Relaxed structures: Sc3CuZn3Si2

One point defect at a time was put into Sc3CuZn3Si2: Zn-on-Si antisite; Sc vacancy; Sc-on-Zn antisite. The perfect cell has 27 atoms. Its lattice was held, and the atoms relaxed.

A neutral Zn-on-Si antisite in Sc3CuZn3Si2 (P31m), 27-atom cell, relaxed in r2SCAN:
{"group": "R3", "cell": {"a": 11.153, "c": 12.145}, "sites": [["Cu", "9b", 0.0007, 0.667, 0.6666], ["Sc", "9b", 0.0525, 0.1924, 0.9998], ["Sc", "9b", 0.0528, 0.1934, 0.6676], ["Sc", "9b", 0.0529, 0.193, 0.3327], ["Si", "3a", 0, 0, 0.1673], ["Si", "3a", 0, 0, 0.8328], ["Si", "9b", 0.0006, 0.3325, 0.1667], ["Zn", "3a", 0, 0, 0.5001], ["Zn", "9b", 0.1587, 0.7457, 0.167], ["Zn", "9b", 0.1591, 0.7454, 0.8332], ["Zn", "9b", 0.1595, 0.7472, 0.4996]]}

A neutral Zn-on-Si antisite in Sc3CuZn3Si2 (P31m), 27-atom cell, relaxed in PBEsol:
{"group": "R3", "cell": {"a": 11.071, "c": 12.047}, "sites": [["Cu", "9b", 0.0006, 0.667, 0.6666], ["Sc", "9b", 0.0526, 0.1923, 0.9998], ["Sc", "9b", 0.0532, 0.1939, 0.6677], ["Sc", "9b", 0.0532, 0.1936, 0.3326], ["Si", "3a", 0, 0, 0.1676], ["Si", "3a", 0, 0, 0.8325], ["Si", "9b", 0.0005, 0.3325, 0.1667], ["Zn", "3a", 0, 0, 0.5001], ["Zn", "9b", 0.1588, 0.7458, 0.167], ["Zn", "9b", 0.1591, 0.7456, 0.8333], ["Zn", "9b", 0.1596, 0.7471, 0.4996]]}

A neutral Sc vacancy in Sc3CuZn3Si2 (P31m), 27-atom cell, relaxed in r2SCAN:
26
Lattice="3.2196 5.5765 4.0482 -6.4391 0 4.0482 3.2196 -5.5765 4.0482" pbc="T T T"
Zn -0.781 -1.332 2.022
Zn 1.544 0.011 2.022
Zn -0.782 1.355 2.082
Sc 1.377 -2.385 4.045
Sc -2.689 0.035 4.043
Cu 0.022 -0.039 4.047
Sc 1.314 2.347 4.043
Cu 3.203 -5.548 4.051
Zn -0.775 1.342 6.019
Si 0.003 -3.701 6.089
Si -3.219 -1.858 6.063
Si 3.203 -1.853 6.089
Zn -0.76 -1.339 6.075
Zn 1.539 -0.012 6.075
Si -3.203 1.872 6.066
Si 3.219 1.858 6.063
Si -0.02 3.71 6.066
Sc -1.821 -3.191 8.111
Cu 0.04 -0.069 8.096
Sc -2.715 -0.003 8.085
Sc 3.673 -0.018 8.111
Sc 1.36 2.35 8.085
Sc -1.882 3.26 8.099
Zn -0.777 -1.339 10.131
Zn 1.548 0.003 10.131
Zn -0.762 1.321 10.099

A neutral Sc vacancy in Sc3CuZn3Si2 (P31m), 27-atom cell, relaxed in PBEsol:
26
Lattice="3.1958 5.5353 4.0156 -6.3916 0 4.0156 3.1958 -5.5353 4.0156" pbc="T T T"
Zn -0.78 -1.323 2.003
Zn 1.536 0.014 2.003
Zn -0.775 1.342 2.063
Cu 3.181 -5.509 4.019
Sc 1.364 -2.363 4.01
Sc -2.673 0.028 4.008
Cu 0.023 -0.039 4.012
Sc 1.313 2.329 4.008
Si 0.005 -3.668 6.048
Si -3.195 -1.844 6.016
Si 3.174 -1.839 6.048
Zn -0.757 -1.327 6.023
Zn 1.528 -0.008 6.023
Zn -0.765 1.325 5.98
Si 3.194 1.845 6.016
Si -3.173 1.864 6.006
Si -0.028 3.68 6.006
Sc -1.817 -3.17 8.048
Cu 0.047 -0.082 8.033
Sc -2.691 0 8.02
Sc 3.654 -0.011 8.048
Sc 1.345 2.331 8.02
Sc -1.868 3.235 8.036
Zn -0.757 1.311 10.015
Zn -0.775 -1.327 10.052
Zn 1.537 0.008 10.052

A neutral Sc-on-Zn antisite in Sc3CuZn3Si2 (P31m), 27-atom cell, relaxed in r2SCAN:
27
Lattice="3.2196 5.5765 4.0482 -6.4391 0 4.0482 3.2196 -5.5765 4.0482" pbc="T T T"
Zn -0.737 -1.424 2.033
Zn 1.601 -0.073 2.033
Sc -0.714 1.237 2.03
Sc 1.341 -2.322 4.04
Sc -2.765 -0.009 4.086
Cu 0.02 -0.035 4.108
Sc 1.39 2.39 4.086
Zn -0.783 1.356 6.041
Si -0.041 -3.697 6.073
Si -3.208 -1.856 6.074
Si 3.222 -1.813 6.073
Zn -0.78 -1.328 6.096
Zn 1.54 0.011 6.096
Si 3.212 1.85 6.074
Si -3.251 1.864 6.068
Si 0.011 3.747 6.068
Sc -1.856 -3.193 8.064
Sc 1.334 -2.31 8.12
Sc -2.714 0.022 8.091
Cu -0.02 0.035 8.086
Sc 3.694 0.011 8.064
Sc 1.338 2.361 8.091
Sc -1.853 3.209 8.076
Cu -3.187 5.519 8.051
Zn -0.768 -1.326 10.089
Zn 1.532 0.002 10.089
Zn -0.778 1.348 10.149

A neutral Sc-on-Zn antisite in Sc3CuZn3Si2 (P31m), 27-atom cell, relaxed in PBEsol:
27
Lattice="3.1958 5.5353 4.0156 -6.3916 0 4.0156 3.1958 -5.5353 4.0156" pbc="T T T"
Zn -0.729 -1.411 2.017
Zn 1.586 -0.074 2.017
Sc -0.712 1.233 2.014
Sc 1.333 -2.309 4.011
Sc -2.741 -0.008 4.052
Cu 0.023 -0.04 4.07
Sc 1.377 2.37 4.052
Si -0.042 -3.667 6.023
Si -3.183 -1.846 6.025
Si 3.197 -1.797 6.023
Zn -0.778 1.347 5.984
Si 3.19 1.833 6.025
Si -3.228 1.852 6.019
Si 0.01 3.721 6.019
Zn -0.778 -1.317 6.05
Zn 1.529 0.015 6.05
Sc -1.846 -3.176 8.003
Sc 1.321 -2.289 8.048
Sc -2.696 0.021 8.024
Cu -0.023 0.04 8.02
Sc 3.674 0.01 8.003
Sc 1.33 2.346 8.024
Sc -1.838 3.183 8.015
Cu -3.16 5.473 7.99
Zn -0.765 -1.316 10.004
Zn 1.522 0.005 10.004
Zn -0.77 1.334 10.074
